Relaxed structures: CdZnGeSe4

In CdZnGeSe4, one Zn atom in 5 was replaced by Al or Ga. All runs used one cell of 35 atoms, in which the atoms and the lattice relaxed.

Al substituting for Zn in CdZnGeSe4 (I-4), 1 in 5, relaxed in r2SCAN (VASP):
{"group": "I-4", "cell": {"a": 12.412, "c": 11.823}, "sites": [["Al", "2a", 0, 0, 0], ["Cd", "2c", 0, 0.5, 0.25], ["Cd", "8g", 0.1029, 0.1978, 0.7462], ["Ge", "2b", 0, 0, 0.5], ["Ge", "8g", 0.1005, 0.6993, 0.0025], ["Se", "8g", 0.0299, 0.8482, 0.3799], ["Se", "8g", 0.0504, 0.368, 0.6238], ["Se", "8g", 0.0522, 0.3329, 0.1223], ["Se", "8g", 0.0634, 0.8556, 0.8799], ["Se", "8g", 0.2335, 0.2476, 0.3769], ["Zn", "8g", 0.0987, 0.699, 0.5016]]}

Al substituting for Zn in CdZnGeSe4 (I-4), 1 in 5, relaxed in PBEsol (Quantum ESPRESSO):
{"group": "I-4", "cell": {"a": 12.318, "c": 11.503}, "sites": [["Al", "2a", 0, 0, 0], ["Cd", "2c", 0, 0.5, 0.25], ["Cd", "8g", 0.1029, 0.1982, 0.7465], ["Ge", "2b", 0, 0, 0.5], ["Ge", "8g", 0.1003, 0.6986, 0.0024], ["Se", "8g", 0.0269, 0.8464, 0.3758], ["Se", "8g", 0.0478, 0.3712, 0.6279], ["Se", "8g", 0.0543, 0.3297, 0.1262], ["Se", "8g", 0.0674, 0.8562, 0.8754], ["Se", "8g", 0.2298, 0.2458, 0.3732], ["Zn", "8g", 0.0988, 0.6994, 0.5014]]}

Ga substituting for Zn in CdZnGeSe4 (I-4), 1 in 5, relaxed in r2SCAN (VASP):
{"group": "I-4", "cell": {"a": 12.424, "c": 11.8}, "sites": [["Cd", "2c", 0, 0.5, 0.25], ["Cd", "8g", 0.1023, 0.1983, 0.7466], ["Ga", "2a", 0, 0, 0], ["Ge", "2b", 0, 0, 0.5], ["Ge", "8g", 0.1003, 0.6984, 0.0025], ["Se", "8g", 0.0303, 0.8486, 0.3794], ["Se", "8g", 0.0493, 0.3678, 0.6235], ["Se", "8g", 0.0523, 0.3326, 0.1226], ["Se", "8g", 0.0652, 0.8536, 0.8788], ["Se", "8g", 0.2332, 0.2482, 0.3766], ["Zn", "8g", 0.0995, 0.6996, 0.5013]]}

Ga substituting for Zn in CdZnGeSe4 (I-4), 1 in 5, relaxed in PBEsol (Quantum ESPRESSO):
{"group": "I-4", "cell": {"a": 12.33, "c": 11.463}, "sites": [["Cd", "2c", 0, 0.5, 0.25], ["Cd", "8g", 0.1019, 0.1989, 0.7471], ["Ga", "2a", 0, 0, 0], ["Ge", "2b", 0, 0, 0.5], ["Ge", "8g", 0.1001, 0.6976, 0.0025], ["Se", "8g", 0.0272, 0.847, 0.375], ["Se", "8g", 0.0466, 0.3711, 0.6274], ["Se", "8g", 0.0544, 0.329, 0.1269], ["Se", "8g", 0.0695, 0.8538, 0.8744], ["Se", "8g", 0.2295, 0.2462, 0.3728], ["Zn", "8g", 0.0997, 0.7, 0.5008]]}
